Relaxed structures: P6/mmm YbSi2(11-21) on F-43m BAs(110)

1 cell of YbSi2(11-21) on 2 of BAs(110), with [1-213] along [1-1-2]; the film is strained by +3.0% and −2.3% in the plane and +0.6% along its normal. The learned potential PET-MAD placed the film on the substrate, for up to three pairs of terminations. DFT then relaxed up to 6 Å on each side of the interface, with the rest of the substrate held and the rest of the film rigid, and the same atoms of each slab alone.

The interface (28 As, 28 B, 14 Si and 7 Yb atoms), relaxed in r2SCAN+rVV10:
77
Lattice="3.3803 4.7805 0 -3.3803 4.7805 0 0 0 50.4" pbc="T T F"
As -0.004 1.116 7.511
As -0.004 5.897 7.511
B -1.693 6.899 8.038
B 1.687 6.899 8.038
B -0.001 4.776 9.337
B -0.001 9.556 9.337
As -1.69 3.611 9.353
As 1.69 3.611 9.353
As 0.003 1.188 11.039
As 0.003 5.969 11.039
B -1.688 7.164 11.056
B 1.693 7.164 11.056
B 0 0 12.731
As -1.69 3.585 12.731
As 1.69 3.585 12.731
B 0 4.78 12.731
As 0 1.195 14.421
B -1.69 2.39 14.421
B 1.69 2.39 14.421
As 0 5.976 14.421
B 0 0 16.111
As -1.69 3.585 16.111
As 1.69 3.585 16.111
B 0 4.78 16.111
As 0 1.195 17.802
B -1.69 2.39 17.802
B 1.69 2.39 17.802
As 0 5.976 17.802
B 0 0 19.492
As -1.69 3.585 19.492
As 1.69 3.585 19.492
B 0 4.78 19.492
As 0 1.195 21.182
B -1.69 2.39 21.182
B 1.69 2.39 21.182
As 0 5.976 21.182
B 0 0 22.872
As -1.69 3.585 22.872
As 1.69 3.585 22.872
B 0 4.78 22.872
As 0 1.195 24.562
B -1.69 2.39 24.562
B 1.69 2.39 24.562
As 0 5.976 24.562
As -1.686 3.593 26.242
As 1.689 3.579 26.248
B 0.007 4.78 26.25
B 3.377 4.777 26.26
B -1.681 2.407 27.923
As 0.014 5.983 27.934
B -1.691 7.127 27.914
As -0.01 1.188 27.961
As -1.691 3.596 29.594
As 1.708 3.552 29.562
B 0.045 4.805 29.625
B 3.366 4.79 29.679
Si 0.69 5.737 31.341
Si -0.3 0.896 31.53
Si 1.094 2.837 31.778
Yb -1.646 3.737 32.319
Si -0.678 6.482 33.094
Yb 1.732 4.639 33.966
Si -0.329 2.474 34.619
Si 0.683 7.441 34.786
Yb -1.631 5.462 35.744
Si 0.539 3.542 36.523
Si -0.557 8.318 36.527
Yb 1.683 6.369 37.433
Si -2.84 4.427 38.356
Si -0.549 4.411 38.367
Yb 1.686 2.461 39.278
Si 0.532 5.383 40.172
Si 2.841 5.375 40.173
Yb -1.694 3.376 41.102
Si 0.505 1.365 42.132
Si -0.512 6.146 42.134
Yb 1.687 4.134 42.695

The strained slab of P6/mmm YbSi2(11-21) alone (14 Si and 7 Yb atoms), relaxed in r2SCAN+rVV10:
21
Lattice="3.3803 4.7805 0 -3.3803 4.7805 0 0 0 25.6" pbc="T T F"
Si 0.625 5.364 7.086
Si 2.912 5.365 7.087
Yb -1.615 3.586 7.95
Si 0.606 1.715 8.797
Si -0.448 6.458 8.819
Yb 1.769 4.527 9.857
Si -0.455 2.564 10.676
Si 0.617 7.379 10.661
Yb -1.607 5.439 11.613
Si 0.628 3.537 12.455
Si -0.467 8.313 12.459
Yb 1.772 6.364 13.365
Si -2.751 4.422 14.288
Si -0.459 4.406 14.299
Yb -1.604 7.236 15.21
Si 0.621 5.379 16.104
Si 2.931 5.37 16.105
Yb -1.605 3.371 17.034
Si 0.594 1.36 18.064
Si -0.422 6.141 18.066
Yb 1.777 4.129 18.627

The interface (28 As, 28 B, 14 Si and 7 Yb atoms), relaxed in r2SCAN+rVV10:
77
Lattice="3.3803 4.7805 0 -3.3803 4.7805 0 0 0 50.4" pbc="T T F"
As -0.004 1.116 7.58
As -0.004 5.897 7.58
B -1.693 6.899 8.107
B 1.687 6.899 8.107
As -1.69 3.611 9.422
As 1.69 3.611 9.422
B -0.001 4.776 9.406
B -0.001 9.556 9.406
As 0.003 1.188 11.108
As 0.003 5.969 11.108
B -1.688 7.164 11.125
B 1.693 7.164 11.125
B 0 0 12.8
As -1.69 3.585 12.8
As 1.69 3.585 12.8
B 0 4.78 12.8
As 0 1.195 14.49
B -1.69 2.39 14.49
B 1.69 2.39 14.49
As 0 5.976 14.49
B 0 0 16.18
As -1.69 3.585 16.18
As 1.69 3.585 16.18
B 0 4.78 16.18
As 0 1.195 17.87
B -1.69 2.39 17.87
B 1.69 2.39 17.87
As 0 5.976 17.87
B 0 0 19.561
As -1.69 3.585 19.561
As 1.69 3.585 19.561
B 0 4.78 19.561
As 0 1.195 21.251
B -1.69 2.39 21.251
B 1.69 2.39 21.251
As 0 5.976 21.251
B 0 0 22.941
As -1.69 3.585 22.941
As 1.69 3.585 22.941
B 0 4.78 22.941
As 0 1.195 24.631
B -1.69 2.39 24.631
B 1.69 2.39 24.631
As 0 5.976 24.631
As -1.691 3.591 26.277
As 1.689 3.572 26.334
B 0.004 4.771 26.335
B -0.005 9.55 26.334
B 1.69 7.148 27.895
As -0.007 1.198 28.045
As 0.005 5.979 28.047
B -1.691 7.158 28.015
As -1.691 3.628 29.484
B 0.022 4.715 29.734
B -0.023 9.497 29.732
As 1.69 3.417 29.809
Yb 1.689 6.277 31.153
Si -2.878 4.504 31.808
Si -0.505 4.5 31.811
Yb 1.689 2.647 32.826
Si 0.531 5.495 33.682
Si 2.845 5.473 33.69
Yb -1.694 3.593 34.546
Si 0.539 1.74 35.458
Si -0.548 6.487 35.473
Yb 1.69 4.628 36.342
Si 0.546 7.466 37.247
Si -0.55 2.681 37.251
Yb -1.695 5.497 38.15
Si 0.536 3.582 39.085
Si -0.539 8.335 39.099
Yb 1.693 6.372 39.955
Si -2.849 4.443 40.967
Si -0.532 4.444 40.966
Yb 1.689 2.529 42.026
Si 0.551 5.448 42.735
Si 2.829 5.449 42.735

The strained slab of P6/mmm YbSi2(11-21) alone (14 Si and 7 Yb atoms), relaxed in r2SCAN+rVV10:
21
Lattice="3.3803 4.7805 0 -3.3803 4.7805 0 0 0 25.6" pbc="T T F"
Yb 1.684 6.592 7.13
Si -0.492 4.517 7.636
Si -2.888 4.565 7.598
Yb 1.685 2.579 8.739
Si 0.532 5.421 9.546
Si 2.846 5.348 9.565
Yb -1.692 3.512 10.457
Si 0.538 1.601 11.337
Si -0.549 6.316 11.378
Yb 1.694 4.439 12.245
Si 0.55 7.277 13.15
Si -0.545 2.492 13.154
Yb -1.691 5.309 14.053
Si 0.54 3.394 14.988
Si -0.535 8.146 15.002
Yb 1.697 6.184 15.858
Si -2.844 4.255 16.87
Si -0.527 4.255 16.869
Yb -1.687 7.12 17.929
Si 0.556 5.26 18.638
Si 2.834 5.26 18.638
